Relaxed point defects in In3GaN4 (P63mc)

Each is one defect in a periodic cell, named by the atoms that it adds and removes. Nearby atoms may have rearranged, and its site needn't be the most stable one. Unless it was free, the lattice is the bulk crystal's, which may come from another functional.

One interstitial In atom (Ga12In37N48, charge +1), loosely relaxed in r2SCAN:
97
Lattice="0 0 11.1802 10.3593 5.9809 0 0 11.9619 0" pbc="T T T"
N 3.431 3.854 0.627
N 5.31 7.025 0.629
N 8.591 7.003 0.614
N 1.622 7.067 0.629
N 6.933 9.83 0.63
N 0.004 9.917 0.612
N 1.782 12.989 0.604
N 5.054 13.003 0.627
N 8.74 13.046 0.628
N 0.001 4.041 0.842
N 3.502 9.941 0.843
N 6.863 15.923 0.843
In 0.021 11.967 1.505
In 3.48 3.995 2.786
Ga 6.896 3.981 2.789
In 1.716 6.948 2.788
In 5.157 7 2.789
Ga 3.455 9.964 2.787
In 6.876 9.972 2.789
Ga 10.357 9.97 2.787
In 8.641 12.926 2.788
In 5.201 12.975 2.786
In 1.916 1.107 3.015
In 8.448 7.069 3.001
In 10.345 15.741 3.006
N 0.001 2.113 3.428
N 1.628 4.894 3.418
N 5.301 4.944 3.416
N 8.51 4.913 3.445
N 3.424 8.103 3.418
N 1.831 10.905 3.427
N 5.053 10.922 3.419
N 8.73 10.873 3.418
N 6.933 14.077 3.416
N 0 7.83 3.687
N 6.784 8.043 3.686
N 3.586 14.031 3.69
In 1.709 4.963 5.585
In 5.205 4.979 5.585
In 8.582 4.954 5.624
Ga 0.001 7.91 5.632
In 3.444 7.998 5.586
Ga 6.853 8.005 5.632
In 10.358 8.026 5.615
In 1.771 10.937 5.614
In 8.649 10.945 5.585
In 5.154 10.958 5.585
Ga 3.512 13.988 5.635
In 6.915 13.979 5.585
N 1.854 1.07 6.165
N 3.46 3.88 6.235
N 1.63 7.024 6.232
N 5.269 7.037 6.234
N 8.506 7.049 6.17
N -0.001 9.821 6.168
N 6.899 9.859 6.233
N 5.091 13.016 6.235
N 8.729 13.005 6.234
N 6.878 3.971 6.418
N 3.475 9.954 6.411
N 10.358 9.994 6.412
In 1.776 1.024 8.329
In 8.584 7.001 8.333
Ga 3.493 9.94 8.336
Ga 10.356 10.014 8.337
Ga 6.86 15.921 8.342
In 10.357 15.892 8.331
In 3.445 3.96 8.395
In 1.705 6.993 8.394
In 5.207 6.985 8.395
In 6.911 9.938 8.394
In 5.154 12.963 8.396
In 8.654 12.976 8.395
N -0.001 2.129 8.889
N 1.846 10.894 8.888
N 8.51 16.873 8.894
N 1.613 4.925 9.017
N 5.282 4.917 9.018
N 3.458 8.095 9.017
N 5.073 10.893 9.017
N 8.741 10.906 9.017
N 6.901 14.075 9.018
N 0.001 7.983 9.23
N 6.915 7.967 9.232
N 3.447 13.949 9.226
In 0.002 2.22 10.993
In 1.928 10.851 10.99
In 8.443 16.834 11
In 1.708 5.003 11.177
In 5.177 4.958 11.177
Ga 0.002 7.966 11.164
In 3.479 7.983 11.177
Ga 6.9 7.978 11.165
In 5.189 10.936 11.176
In 8.653 10.982 11.177
Ga 3.464 13.96 11.162
In 6.883 13.964 11.178
